Relaxed structures from a DFT study of Pd at the coincidence interface of Mo(001) with TiN(001)

They can include metastable forms and reference structures, such as a clean host or a free molecule. Learned potentials proposed many of the starting structures, and made any amorphous part.

A periodic cell (Mo73N36PdTi36), relaxed in r2SCAN with the first 26 atoms held:
146
Lattice="6.3013 6.3013 0 -6.3013 6.3013 0 -0.3913 -0.3913 23.6406" pbc="T T T"
Ti 0.128 2.231 19.224
N -2.032 6.373 19.151
Ti 2.118 4.221 19.257
N -4.114 4.291 19.339
Ti 0.077 6.375 19.267
Ti -2.03 8.482 19.267
Ti 2.101 8.51 19.252
Ti 0.106 10.506 19.252
Ti -2.035 4.213 19.351
N 0.045 4.298 19.352
N 4.235 4.281 19.358
N 2.178 6.338 19.358
Ti -4.191 6.37 19.351
Ti 4.269 6.372 19.354
N 0.043 8.448 19.354
N -4.107 8.45 19.352
N 0.029 0.049 19.465
N -2.054 2.132 19.465
Mo -3.588 4.816 21.495
Mo -0.289 4.812 21.5
Mo 2.977 5.08 21.509
Mo -3.592 8.115 21.5
Mo -0.277 8.128 21.508
Mo -0.518 1.585 21.584
Mo 3.044 7.966 21.555
Mo -0.438 11.449 21.555
Mo 0.074 2.176 0.987
Mo -3.081 5.323 0.98
Mo 0.06 5.327 0.973
Mo 3.199 5.301 0.974
Mo -3.077 8.464 0.975
Mo 0.053 8.457 0.975
Mo 3.194 8.475 0.997
Mo 0.07 11.599 0.996
Mo 1.641 3.744 2.533
Mo -1.515 3.753 2.524
Mo -4.653 6.889 2.524
Mo -1.509 6.895 2.512
Mo 1.631 6.892 2.523
Mo -1.512 10.035 2.523
Mo 1.638 10.042 2.538
Mo 4.789 6.892 2.576
Mo 0.067 2.171 4.111
Mo -3.085 5.319 4.138
Mo 0.068 5.325 4.127
Mo 3.213 5.316 4.122
Mo -3.08 8.474 4.129
Mo 0.066 8.471 4.144
Mo 3.209 8.472 4.142
Mo 0.067 11.613 4.141
Mo -1.513 3.753 5.667
Mo 1.647 3.752 5.691
Mo -4.654 6.892 5.666
Mo -1.511 6.894 5.689
Mo 1.652 6.897 5.692
Mo 4.785 6.889 5.667
Mo -1.507 10.056 5.694
Mo 1.649 10.054 5.711
Mo 0.043 2.148 7.161
Mo 3.244 5.345 7.24
Mo -3.066 5.337 7.314
Mo 0.077 5.38 7.276
Mo -3.026 8.482 7.274
Mo 0.074 8.479 7.276
Mo 3.197 8.488 7.304
Mo 0.085 11.6 7.306
Mo -1.322 3.651 8.742
Pd 1.551 3.656 8.737
Mo -4.754 7.082 8.74
Mo 4.911 7.013 8.752
Mo -1.577 6.829 8.882
Mo 1.739 6.76 8.88
Mo -1.646 10.143 8.883
Mo 1.759 10.161 8.877
Mo 0.1 8.503 9.96
Mo -0.054 2.048 10.612
Mo 2.911 8.467 10.572
Mo 0.064 11.315 10.57
Mo 0.085 5.727 10.665
Mo -2.685 8.488 10.662
Mo -2.16 4.399 10.996
Mo 2.273 4.375 11.043
Mo -4.009 6.245 10.996
Mo 4.091 6.194 11.017
Ti 0.052 8.455 12.531
N 0.054 6.354 12.827
N -2.05 8.458 12.826
N 2.167 8.457 12.835
N 0.053 10.57 12.835
N 0.044 2.147 12.905
Ti 0.048 0.102 12.963
Ti -2.001 2.151 12.964
Ti 2.092 2.152 12.989
Ti -4.211 4.193 12.988
Ti 0.049 4.195 12.988
N -2.052 4.261 13.016
N 2.158 4.261 13.036
N -4.144 6.353 13.017
Ti -1.989 6.416 12.995
Ti 2.103 6.423 12.998
N 4.251 6.353 13.043
Ti -1.981 10.505 12.997
Ti -2.046 4.25 15.044
Ti -4.154 6.357 15.044
N -2.048 6.357 15.041
Ti 0.059 6.387 15.041
Ti -2.017 8.464 15.041
N 0.058 8.462 15.033
N -2.058 2.156 15.086
Ti 0.051 2.155 15.115
N -4.145 4.26 15.063
N 0.051 4.269 15.077
Ti 2.151 4.254 15.061
N 4.258 4.262 15.07
N -6.248 6.347 15.086
N 2.158 6.361 15.07
Ti 4.259 6.36 15.074
N -4.135 8.456 15.076
Ti 2.13 8.463 15.078
Ti 0.057 10.534 15.078
Ti -2.048 2.142 17.25
N 0.054 2.159 17.188
N -2.046 4.248 17.206
Ti -4.127 4.278 17.18
Ti 0.036 4.281 17.195
N 2.157 4.26 17.184
Ti 4.258 4.286 17.202
N -4.157 6.359 17.207
Ti -2.051 6.354 17.184
N 0.063 6.364 17.18
Ti 2.182 6.361 17.201
N 4.261 6.365 17.227
Ti -4.126 8.44 17.194
Ti 0.044 8.449 17.199
N -2.041 8.469 17.179
N 2.157 8.461 17.184
N 0.057 10.562 17.184
Ti 0.039 0.056 17.25
Mo -1.911 6.494 22.948
Mo 1.245 3.348 22.994
Mo -1.906 3.369 23.026
Mo -5.036 6.498 23.025
Mo 1.225 6.501 22.987
Mo -1.904 9.63 22.988
Mo 1.235 9.639 23
Mo 4.386 6.489 23.178

A periodic cell (Mo73N36PdTi36), relaxed in r2SCAN with the first 26 atoms held:
146
Lattice="6.3013 6.3013 0 -6.3013 6.3013 0 -0.3913 -0.3913 23.6406" pbc="T T T"
Ti 0.128 2.231 19.224
N -2.032 6.373 19.151
Ti 2.118 4.221 19.257
N -4.114 4.291 19.339
Ti 0.077 6.375 19.267
Ti -2.03 8.482 19.267
Ti 2.101 8.51 19.252
Ti 0.106 10.506 19.252
Ti -2.035 4.213 19.351
N 0.045 4.298 19.352
N 4.235 4.281 19.358
N 2.178 6.338 19.358
Ti -4.191 6.37 19.351
Ti 4.269 6.372 19.354
N 0.043 8.448 19.354
N -4.107 8.45 19.352
N 0.029 0.049 19.465
N -2.054 2.132 19.465
Mo -3.588 4.816 21.495
Mo -0.289 4.812 21.5
Mo 2.977 5.08 21.509
Mo -3.592 8.115 21.5
Mo -0.277 8.128 21.508
Mo -0.518 1.585 21.584
Mo 3.044 7.966 21.555
Mo -0.438 11.449 21.555
Mo 0.062 2.176 0.99
Mo -3.093 5.322 0.973
Mo 0.049 5.327 0.971
Mo 3.188 5.303 0.981
Mo -3.086 8.465 0.976
Mo 0.043 8.457 0.974
Mo 3.185 8.474 0.994
Mo 0.058 11.598 0.997
Mo 1.626 3.745 2.517
Mo -1.528 3.752 2.539
Mo -4.669 6.89 2.526
Mo -1.525 6.895 2.505
Mo 1.616 6.891 2.529
Mo -1.528 10.036 2.527
Mo 1.623 10.041 2.531
Mo 4.772 6.89 2.572
Mo 0.048 2.171 4.112
Mo -3.104 5.318 4.12
Mo 0.043 5.325 4.127
Mo 3.195 5.317 4.139
Mo -3.097 8.471 4.133
Mo 0.044 8.471 4.143
Mo 3.191 8.474 4.135
Mo 0.045 11.612 4.141
Mo -1.533 3.748 5.693
Mo 1.626 3.753 5.666
Mo -4.676 6.889 5.651
Mo -1.538 6.895 5.69
Mo 1.624 6.894 5.691
Mo 4.763 6.888 5.684
Mo -1.537 10.054 5.706
Mo 1.619 10.053 5.696
Mo 0.073 2.145 7.163
Mo -3.129 5.348 7.246
Mo 3.182 5.332 7.31
Mo 0.034 5.377 7.274
Mo -3.081 8.488 7.304
Mo 0.036 8.477 7.274
Mo 3.141 8.482 7.272
Mo 0.03 11.599 7.306
Mo 1.438 3.646 8.744
Pd -1.439 3.656 8.733
Mo -4.792 7.01 8.744
Mo 4.87 7.081 8.746
Mo -1.622 6.762 8.884
Mo 1.695 6.821 8.87
Mo 1.761 10.141 8.88
Mo -1.64 10.154 8.878
Mo 0.026 8.503 9.965
Mo 0.166 2.049 10.608
Mo -2.795 8.47 10.575
Mo 0.049 11.313 10.569
Mo 0.041 5.737 10.675
Mo 2.788 8.48 10.669
Mo -2.159 4.37 11.038
Mo 2.27 4.404 10.998
Mo -3.978 6.189 11.008
Mo 4.118 6.25 11.003
Ti 0.069 8.455 12.533
N 0.063 6.354 12.83
N -2.05 8.459 12.817
N 2.167 8.455 12.842
N 0.059 10.569 12.836
N 0.065 2.146 12.904
Ti 0.065 0.102 12.961
Ti -1.979 2.15 12.987
Ti 2.112 2.154 12.966
Ti -4.205 4.201 12.997
Ti 0.069 4.194 12.988
N -2.042 4.26 13.027
N 2.167 4.261 13.025
N -4.135 6.352 13.03
Ti -1.984 6.423 12.986
Ti 2.108 6.414 13.009
N 4.26 6.353 13.029
Ti -1.976 10.497 12.986
Ti -2.036 4.251 15.044
N -2.041 6.358 15.04
Ti 0.062 6.387 15.04
N 0.061 8.462 15.032
N -2.05 2.155 15.089
Ti 0.065 2.154 15.115
N -4.139 4.26 15.07
N 0.061 4.269 15.077
Ti 2.16 4.25 15.062
N -6.239 6.347 15.085
Ti -4.145 6.358 15.053
N 2.165 6.359 15.071
Ti 4.27 6.359 15.063
N -4.127 8.456 15.072
Ti -2.013 8.465 15.05
Ti 2.133 8.462 15.067
Ti 0.059 10.534 15.077
N -2.039 10.563 15.064
Ti -2.043 2.141 17.243
N 0.059 2.158 17.188
N -2.042 4.248 17.206
Ti -4.123 4.276 17.184
Ti 0.04 4.28 17.195
N 2.161 4.26 17.185
Ti 4.261 4.287 17.198
N -4.153 6.358 17.206
Ti -2.046 6.352 17.187
N 0.067 6.363 17.179
Ti 2.185 6.361 17.196
N 4.264 6.364 17.226
Ti -4.122 8.442 17.2
Ti 0.047 8.449 17.2
N -2.038 8.468 17.18
N 2.16 8.461 17.182
N 0.061 10.562 17.183
Ti 0.042 0.056 17.25
Mo -1.916 6.496 22.945
Mo 1.238 3.348 22.988
Mo -1.912 3.369 23.03
Mo -5.041 6.499 23.025
Mo 1.22 6.5 22.99
Mo -1.91 9.63 22.987
Mo 1.228 9.64 22.998
Mo 4.38 6.489 23.174

A periodic cell (Mo73N36PdTi36), relaxed in r2SCAN with the first 26 atoms held:
146
Lattice="6.3013 6.3013 0 -6.3013 6.3013 0 -0.3913 -0.3913 23.6406" pbc="T T T"
Ti 0.128 2.231 19.224
N -2.032 6.373 19.151
Ti 2.118 4.221 19.257
N -4.114 4.291 19.339
Ti 0.077 6.375 19.267
Ti -2.03 8.482 19.267
Ti 2.101 8.51 19.252
Ti 0.106 10.506 19.252
Ti -2.035 4.213 19.351
N 0.045 4.298 19.352
N 4.235 4.281 19.358
N 2.178 6.338 19.358
Ti -4.191 6.37 19.351
Ti 4.269 6.372 19.354
N 0.043 8.448 19.354
N -4.107 8.45 19.352
N 0.029 0.049 19.465
N -2.054 2.132 19.465
Mo -3.588 4.816 21.495
Mo -0.289 4.812 21.5
Mo 2.977 5.08 21.509
Mo -3.592 8.115 21.5
Mo -0.277 8.128 21.508
Mo -0.518 1.585 21.584
Mo 3.044 7.966 21.555
Mo -0.438 11.449 21.555
Mo 0.066 2.173 0.988
Mo -3.089 5.319 0.974
Mo 0.054 5.323 0.969
Mo 3.193 5.298 0.976
Mo -3.083 8.46 0.971
Mo 0.046 8.455 0.973
Mo 3.189 8.47 0.992
Mo 0.064 11.597 0.992
Mo -1.521 3.746 2.523
Mo 1.631 3.738 2.516
Mo -4.663 6.885 2.519
Mo -1.518 6.89 2.503
Mo 1.623 6.885 2.522
Mo -1.522 10.031 2.518
Mo 1.628 10.035 2.53
Mo 4.78 6.886 2.571
Mo 0.056 2.164 4.11
Mo -3.096 5.313 4.123
Mo 0.051 5.322 4.126
Mo 3.199 5.314 4.125
Mo -3.09 8.466 4.126
Mo 0.053 8.461 4.138
Mo 3.195 8.466 4.135
Mo 0.053 11.605 4.133
Mo -1.524 3.739 5.662
Mo 1.64 3.745 5.663
Mo -4.667 6.881 5.655
Mo -1.525 6.886 5.683
Mo 1.631 6.887 5.693
Mo 4.771 6.876 5.68
Mo -1.523 10.042 5.681
Mo 1.631 10.041 5.689
Mo 0.046 2.173 7.189
Mo -3.089 5.308 7.273
Mo 3.194 5.321 7.258
Mo 0.051 5.359 7.281
Mo -3.082 8.444 7.281
Mo 0.048 8.467 7.273
Mo 3.162 8.466 7.282
Mo 0.074 11.602 7.281
Mo -1.421 3.641 8.736
Mo 1.507 3.603 8.747
Mo -4.757 6.977 8.732
Mo 4.919 7.012 8.752
Mo -1.621 10.141 8.794
Mo -1.608 6.802 8.859
Mo 1.743 6.774 8.883
Mo 1.722 10.13 8.854
Mo 0.111 8.415 10.035
Mo -0.006 2.216 10.526
Mo 0.03 5.7 10.646
Mo 2.826 8.493 10.641
Mo -2.488 8.642 10.735
Mo -0.114 11.001 10.737
Mo -2.188 4.403 10.958
Mo 2.307 4.369 10.999
Mo 4.152 6.209 11.004
Pd -4.094 6.316 10.999
Ti 0.063 8.462 12.629
N 0.052 6.341 12.84
N 0.06 2.152 12.868
N -2.05 8.46 12.875
N 2.181 8.466 12.855
N 0.059 10.571 12.89
Ti 0.087 0.104 12.973
Ti 2.111 2.132 12.981
Ti -1.985 2.17 12.962
Ti 0.05 4.2 12.967
Ti -4.191 4.256 12.996
N -2.055 4.273 13.007
N 2.148 4.265 13.031
Ti -2.037 6.408 12.986
Ti 2.101 6.422 12.998
N 4.256 6.372 13.035
Ti -1.998 10.519 13.01
N -4.144 6.359 13.111
Ti -2.046 4.26 15.042
N -2.039 6.361 15.036
Ti 0.062 6.379 15.04
Ti -2.021 8.465 15.038
N 0.063 8.46 15.024
N -2.051 2.163 15.083
Ti 0.058 2.16 15.106
N -4.142 4.257 15.064
N 0.054 4.27 15.071
Ti 2.152 4.26 15.066
N 4.26 4.264 15.081
N -6.247 6.354 15.088
Ti -4.144 6.358 15.111
N 2.159 6.365 15.065
Ti 4.26 6.369 15.066
N -4.135 8.464 15.074
Ti 2.142 8.463 15.066
Ti 0.058 10.542 15.062
Ti 0.035 0.057 17.25
Ti -2.047 2.144 17.247
N 0.056 2.161 17.188
N -2.043 4.249 17.207
Ti -4.122 4.273 17.192
Ti 0.037 4.282 17.197
N 2.158 4.263 17.184
Ti 4.258 4.292 17.213
N -4.155 6.361 17.222
Ti -2.044 6.353 17.192
N 0.065 6.365 17.18
Ti 2.184 6.363 17.197
N 4.262 6.367 17.225
Ti -4.123 8.447 17.197
Ti 0.048 8.449 17.201
N -2.038 8.471 17.181
N 2.158 8.462 17.181
N 0.059 10.561 17.183
Mo -1.914 6.493 22.944
Mo 1.241 3.345 22.988
Mo -1.91 3.368 23.025
Mo -5.038 6.497 23.024
Mo 1.222 6.498 22.987
Mo -1.907 9.628 22.987
Mo 1.232 9.638 22.997
Mo 4.382 6.488 23.174

A periodic cell (Mo73N36PdTi36), relaxed in r2SCAN with the first 26 atoms held:
146
Lattice="6.3013 6.3013 0 -6.3013 6.3013 0 -0.3913 -0.3913 23.6406" pbc="T T T"
Ti 0.128 2.231 19.224
N -2.032 6.373 19.151
Ti 2.118 4.221 19.257
N -4.114 4.291 19.339
Ti 0.077 6.375 19.267
Ti -2.03 8.482 19.267
Ti 2.101 8.51 19.252
Ti 0.106 10.506 19.252
Ti -2.035 4.213 19.351
N 0.045 4.298 19.352
N 4.235 4.281 19.358
N 2.178 6.338 19.358
Ti -4.191 6.37 19.351
Ti 4.269 6.372 19.354
N 0.043 8.448 19.354
N -4.107 8.45 19.352
N 0.029 0.049 19.465
N -2.054 2.132 19.465
Mo -3.588 4.816 21.495
Mo -0.289 4.812 21.5
Mo 2.977 5.08 21.509
Mo -3.592 8.115 21.5
Mo -0.277 8.128 21.508
Mo -0.518 1.585 21.584
Mo 3.044 7.966 21.555
Mo -0.438 11.449 21.555
Mo 0.068 2.171 0.985
Mo -3.088 5.319 0.978
Mo 0.055 5.322 0.971
Mo 3.194 5.297 0.979
Mo -3.082 8.459 0.973
Mo 0.049 8.453 0.973
Mo 3.191 8.469 0.995
Mo 0.065 11.596 0.994
Mo -1.521 3.745 2.525
Mo 1.635 3.738 2.516
Mo -4.661 6.883 2.525
Mo -1.517 6.887 2.51
Mo 1.624 6.885 2.528
Mo -1.519 10.029 2.528
Mo 1.631 10.035 2.536
Mo 4.779 6.882 2.572
Mo 0.058 2.162 4.099
Mo -3.094 5.31 4.134
Mo 0.056 5.322 4.124
Mo 3.206 5.309 4.134
Mo -3.084 8.461 4.125
Mo 0.056 8.46 4.138
Mo 3.196 8.462 4.133
Mo 0.057 11.601 4.133
Mo -1.528 3.745 5.665
Mo 1.642 3.746 5.661
Mo -4.661 6.875 5.663
Mo -1.522 6.883 5.699
Mo 1.637 6.882 5.701
Mo 4.77 6.873 5.68
Mo -1.522 10.041 5.702
Mo 1.634 10.039 5.704
Mo 0.058 2.161 7.141
Mo -3.092 5.312 7.294
Mo 0.058 5.337 7.287
Mo 3.208 5.309 7.29
Mo -3.068 8.462 7.286
Mo 0.055 8.459 7.252
Mo 3.183 8.461 7.286
Mo 0.057 11.587 7.287
Mo -1.358 3.578 8.733
Mo 1.477 3.58 8.73
Mo -4.827 7.044 8.73
Mo 4.941 7.044 8.735
Mo -1.611 6.794 8.874
Mo 1.728 6.789 8.87
Mo -1.615 10.131 8.873
Mo 1.731 10.132 8.867
Mo 0.064 8.466 9.981
Mo 0.062 5.686 10.622
Mo -2.73 8.465 10.613
Mo 2.836 8.459 10.619
Mo 0.058 11.241 10.618
Pd 0.07 2.168 10.79
Mo -2.196 4.408 10.977
Mo 2.308 4.416 10.98
Mo -3.998 6.205 10.977
Mo 4.11 6.21 10.986
Ti 0.06 8.463 12.551
N 0.058 6.352 12.824
N -2.053 8.462 12.82
N 2.169 8.46 12.838
N 0.056 10.572 12.839
Ti 0.057 0.116 12.989
Ti -1.987 2.16 12.99
N 0.054 2.157 12.998
Ti 2.101 2.162 12.993
Ti -4.205 4.198 13.006
Ti 0.059 4.203 12.993
N -2.043 4.261 12.999
N 2.16 4.262 13.008
N -4.144 6.362 12.999
Ti -1.98 6.424 12.992
Ti 2.099 6.423 13.008
N 4.259 6.361 13.012
Ti -1.981 10.502 13.006
Ti -2.039 4.256 15.043
Ti -4.148 6.363 15.044
N -2.045 6.36 15.036
Ti 0.06 6.388 15.04
Ti -2.015 8.465 15.041
N 0.06 8.464 15.035
N -2.055 2.16 15.09
N -4.14 4.264 15.065
N 0.056 4.274 15.077
Ti 2.153 4.256 15.061
N 4.259 4.265 15.066
N -6.243 6.35 15.09
N 2.162 6.362 15.066
Ti 4.265 6.366 15.063
N -4.13 8.46 15.076
Ti 2.133 8.464 15.066
Ti 0.058 10.537 15.066
Ti 0.056 2.16 15.162
Ti 0.041 0.053 17.243
Ti -2.05 2.144 17.243
N 0.057 2.16 17.204
Ti -4.126 4.279 17.175
N -2.045 4.25 17.208
Ti 0.038 4.287 17.194
N 2.16 4.263 17.185
Ti 4.26 4.287 17.194
N -4.154 6.36 17.208
Ti -2.049 6.355 17.182
N 0.066 6.366 17.18
Ti 2.183 6.364 17.193
N 4.261 6.365 17.227
Ti -4.119 8.442 17.194
Ti 0.046 8.45 17.202
N -2.039 8.471 17.179
N 2.158 8.464 17.183
N 0.059 10.562 17.183
Mo -1.913 6.493 22.947
Mo 1.241 3.344 22.989
Mo -1.91 3.368 23.026
Mo -5.038 6.496 23.026
Mo 1.223 6.497 22.99
Mo -1.908 9.629 22.989
Mo 1.232 9.637 23
Mo 4.384 6.488 23.176

A slab (Mo73N36PdTi36), relaxed in r2SCAN with the first 26 atoms held:
146
Lattice="6.3013 6.3013 0 -6.3013 6.3013 0 0 0 35.49" pbc="T T F"
Ti 0.128 2.231 12.841
N -2.032 6.373 12.768
Ti 2.118 4.221 12.874
Ti 0.077 6.375 12.884
Ti -2.03 8.482 12.884
Ti 2.101 8.51 12.869
Ti 0.106 10.506 12.869
Ti -2.035 4.213 12.968
N -4.114 4.291 12.956
N 0.045 4.298 12.969
N 4.235 4.281 12.975
N 2.178 6.338 12.975
Ti -4.191 6.37 12.968
Ti 4.269 6.372 12.971
N 0.043 8.448 12.971
N -4.107 8.45 12.969
N 0.029 0.049 13.082
N -2.054 2.132 13.082
Mo -3.588 4.816 15.112
Mo -0.289 4.812 15.117
Mo 2.977 5.08 15.126
Mo -3.592 8.115 15.117
Mo -0.277 8.128 15.126
Mo -0.518 1.585 15.201
Mo 3.044 7.966 15.172
Mo -0.438 11.449 15.172
N 0.052 2.156 6.526
N -2.043 4.259 6.495
N 2.16 4.264 6.509
N -4.146 6.362 6.495
N 0.057 6.361 6.499
N 4.258 6.361 6.512
N -2.044 8.463 6.499
N 2.162 8.458 6.517
N 0.053 10.567 6.518
Ti 0.056 0.059 6.685
Ti -2.044 2.161 6.684
Ti 2.158 2.158 6.675
Ti -4.143 4.262 6.677
Ti 0.055 4.262 6.675
Ti 4.256 4.261 6.679
Ti -2.044 6.361 6.653
Ti 2.158 6.36 6.679
Ti 0.056 8.46 6.673
N -2.045 6.361 8.646
N 0.056 0.06 8.691
N -2.043 2.16 8.691
Ti 0.06 2.164 8.718
N -4.142 4.264 8.68
Ti -2.045 4.257 8.668
N 0.053 4.262 8.674
Ti 2.15 4.254 8.69
N 4.259 4.261 8.679
Ti -4.149 6.361 8.669
Ti 0.061 6.362 8.677
N 2.158 6.363 8.679
Ti 4.259 6.363 8.692
N -4.143 8.458 8.674
Ti -2.043 8.465 8.676
N 0.055 8.46 8.669
Ti 2.152 8.468 8.702
Ti 0.063 10.557 8.701
Ti 0.039 0.058 10.831
Ti -2.046 2.143 10.833
N 0.057 2.161 10.809
N -2.043 4.249 10.832
Ti -4.12 4.285 10.791
Ti 0.038 4.279 10.782
N 2.155 4.259 10.807
Ti 4.254 4.294 10.808
Ti -2.057 6.348 10.798
N -4.156 6.362 10.831
N 0.064 6.363 10.81
Ti 2.19 6.358 10.807
Ti -4.126 8.443 10.782
N -2.042 8.47 10.811
Ti 0.046 8.452 10.77
N 2.159 8.463 10.813
N 0.058 10.563 10.813
N 4.263 6.367 10.853
Mo 1.242 3.346 16.612
Mo -1.914 6.491 16.563
Mo 1.224 6.498 16.613
Mo -1.906 9.628 16.612
Mo 1.232 9.638 16.625
Mo -1.908 3.366 16.653
Mo -5.04 6.496 16.654
Mo 4.384 6.487 16.806
Mo -3.48 4.924 18.233
Mo -0.337 4.93 18.23
Mo 2.803 4.905 18.234
Mo -3.476 8.067 18.23
Mo -0.343 8.061 18.228
Mo 2.797 8.078 18.247
Mo -0.325 11.201 18.249
Mo -0.323 1.778 18.257
Mo 1.24 3.343 19.793
Mo -1.911 3.351 19.803
Mo -5.053 6.492 19.809
Mo -1.91 6.494 19.77
Mo 1.232 6.49 19.793
Mo -1.915 9.635 19.789
Mo 1.239 9.643 19.81
Mo 4.391 6.492 19.854
Mo -0.335 1.769 21.392
Mo -3.486 4.917 21.378
Mo -0.335 4.92 21.381
Mo 2.813 4.917 21.385
Mo -3.484 8.069 21.382
Mo -0.338 8.066 21.376
Mo 2.815 8.068 21.383
Mo -0.333 11.216 21.387
Mo 1.24 3.344 22.938
Mo -1.912 6.493 22.945
Mo -1.91 9.645 22.95
Mo -1.912 3.342 22.954
Mo -5.063 6.49 22.976
Mo 1.241 6.498 22.966
Mo 4.39 6.493 22.973
Mo 1.24 9.642 22.98
Mo -0.342 1.761 24.536
Mo -3.495 4.907 24.518
Mo -0.34 4.934 24.525
Mo 2.82 4.932 24.524
Mo -3.477 8.06 24.536
Mo -0.329 8.072 24.522
Mo 2.806 8.074 24.517
Mo -0.325 11.208 24.52
Mo -1.926 3.34 26.109
Mo 1.24 3.348 26.068
Mo -1.923 6.474 26.123
Mo 4.399 6.477 26.137
Mo -1.893 9.642 26.108
Mo -5.06 6.468 26.159
Mo 1.241 6.524 26.16
Mo 1.243 9.67 26.2
Mo -3.424 4.888 27.548
Mo 3.009 7.991 27.539
Mo -0.389 11.19 27.547
Mo -0.337 1.915 27.614
Mo -0.251 4.883 27.598
Mo 2.73 4.862 27.596
Mo -0.558 7.969 27.551
Mo -3.466 8.211 27.616
Mo 1.239 3.332 28.982
Pd -5.055 6.501 28.96

A slab (Mo73N36PdTi36), relaxed in r2SCAN with the first 26 atoms held:
146
Lattice="6.3013 6.3013 0 -6.3013 6.3013 0 0 0 35.49" pbc="T T F"
Ti 0.128 2.231 12.841
N -2.032 6.373 12.768
Ti 2.118 4.221 12.874
Ti 0.077 6.375 12.884
Ti -2.03 8.482 12.884
Ti 2.101 8.51 12.869
Ti 0.106 10.506 12.869
Ti -2.035 4.213 12.968
N -4.114 4.291 12.956
N 0.045 4.298 12.969
N 4.235 4.281 12.975
N 2.178 6.338 12.975
Ti -4.191 6.37 12.968
Ti 4.269 6.372 12.971
N 0.043 8.448 12.971
N -4.107 8.45 12.969
N 0.029 0.049 13.082
N -2.054 2.132 13.082
Mo -3.588 4.816 15.112
Mo -0.289 4.812 15.117
Mo 2.977 5.08 15.126
Mo -3.592 8.115 15.117
Mo -0.277 8.128 15.126
Mo -0.518 1.585 15.201
Mo 3.044 7.966 15.172
Mo -0.438 11.449 15.172
N 0.052 2.156 6.526
N -2.043 4.259 6.495
N 2.16 4.264 6.509
N -4.146 6.362 6.495
N 0.057 6.362 6.499
N 4.258 6.362 6.512
N -2.044 8.463 6.498
N 2.162 8.458 6.517
N 0.053 10.567 6.517
Ti 0.056 0.059 6.684
Ti -2.045 2.161 6.684
Ti 2.158 2.158 6.675
Ti -4.143 4.263 6.677
Ti 0.055 4.262 6.675
Ti 4.256 4.261 6.679
Ti -2.044 6.361 6.652
Ti 2.158 6.36 6.679
Ti 0.056 8.46 6.673
N -2.045 6.361 8.646
N 0.056 0.06 8.691
N -2.043 2.16 8.691
Ti 0.06 2.164 8.718
N 2.158 2.157 8.674
N -4.142 4.264 8.68
Ti -2.045 4.257 8.668
N 0.053 4.262 8.674
Ti 2.15 4.254 8.69
N 4.259 4.261 8.679
Ti -4.149 6.361 8.668
Ti 0.061 6.362 8.676
N 2.158 6.363 8.679
Ti 4.259 6.363 8.692
Ti -2.043 8.465 8.676
N 0.055 8.46 8.669
Ti 2.152 8.468 8.702
Ti 0.062 10.557 8.701
Ti 0.04 0.058 10.831
Ti -2.046 2.143 10.833
N 0.057 2.162 10.809
N -2.043 4.249 10.832
Ti -4.121 4.285 10.79
Ti 0.038 4.279 10.782
N 2.156 4.259 10.807
Ti 4.254 4.294 10.809
Ti -2.057 6.348 10.798
N -4.156 6.362 10.831
N 0.064 6.363 10.81
Ti 2.19 6.358 10.807
Ti -4.126 8.443 10.782
N -2.042 8.47 10.811
Ti 0.047 8.452 10.769
N 2.159 8.463 10.813
N 0.058 10.563 10.813
N 4.263 6.367 10.853
Mo 1.242 3.347 16.613
Mo -1.912 6.491 16.562
Mo 1.224 6.499 16.612
Mo -1.906 9.628 16.608
Mo 1.232 9.637 16.622
Mo -1.91 3.366 16.652
Mo -5.04 6.496 16.651
Mo 4.383 6.487 16.806
Mo -3.481 4.925 18.236
Mo -0.337 4.93 18.228
Mo 2.801 4.906 18.234
Mo -3.475 8.068 18.231
Mo -0.343 8.061 18.233
Mo 2.796 8.078 18.245
Mo -0.327 11.202 18.249
Mo -0.326 1.779 18.256
Mo 1.238 3.343 19.791
Mo -1.912 3.352 19.802
Mo -5.056 6.493 19.798
Mo -1.911 6.496 19.766
Mo 1.231 6.49 19.796
Mo -1.915 9.636 19.786
Mo 1.237 9.644 19.804
Mo 4.389 6.493 19.854
Mo -0.34 1.77 21.388
Mo -3.486 4.919 21.385
Mo -0.339 4.922 21.377
Mo 2.811 4.915 21.387
Mo -3.485 8.068 21.382
Mo -0.34 8.068 21.396
Mo 2.812 8.069 21.378
Mo -0.337 11.217 21.387
Mo 1.237 3.345 22.944
Mo -5.066 6.492 22.945
Mo -1.91 6.498 22.942
Mo -1.91 9.64 22.947
Mo -1.918 3.343 22.955
Mo 1.234 6.499 22.978
Mo 4.384 6.492 22.972
Mo 1.232 9.639 22.979
Mo -0.363 1.769 24.522
Mo -3.484 4.906 24.518
Mo -0.349 4.935 24.527
Mo 2.814 4.93 24.516
Mo -3.46 8.068 24.535
Mo 2.805 8.07 24.501
Mo -0.348 11.204 24.528
Mo -0.326 8.068 24.57
Mo -1.925 3.331 26.149
Mo 1.23 3.341 26.063
Mo -5.072 6.494 26.063
Mo -1.935 6.454 26.098
Mo 1.279 6.466 26.149
Mo -1.936 9.682 26.099
Mo 1.281 9.67 26.148
Mo 4.376 6.508 26.151
Mo 2.807 8.071 27.503
Mo -0.248 1.772 27.629
Mo 2.767 4.825 27.585
Mo -0.299 4.882 27.589
Mo -3.528 5.003 27.586
Pd -0.381 8.07 27.583
Mo -0.295 11.265 27.59
Mo -3.533 8.067 27.666
Mo 1.261 3.362 28.953
Mo -5.035 6.476 28.951
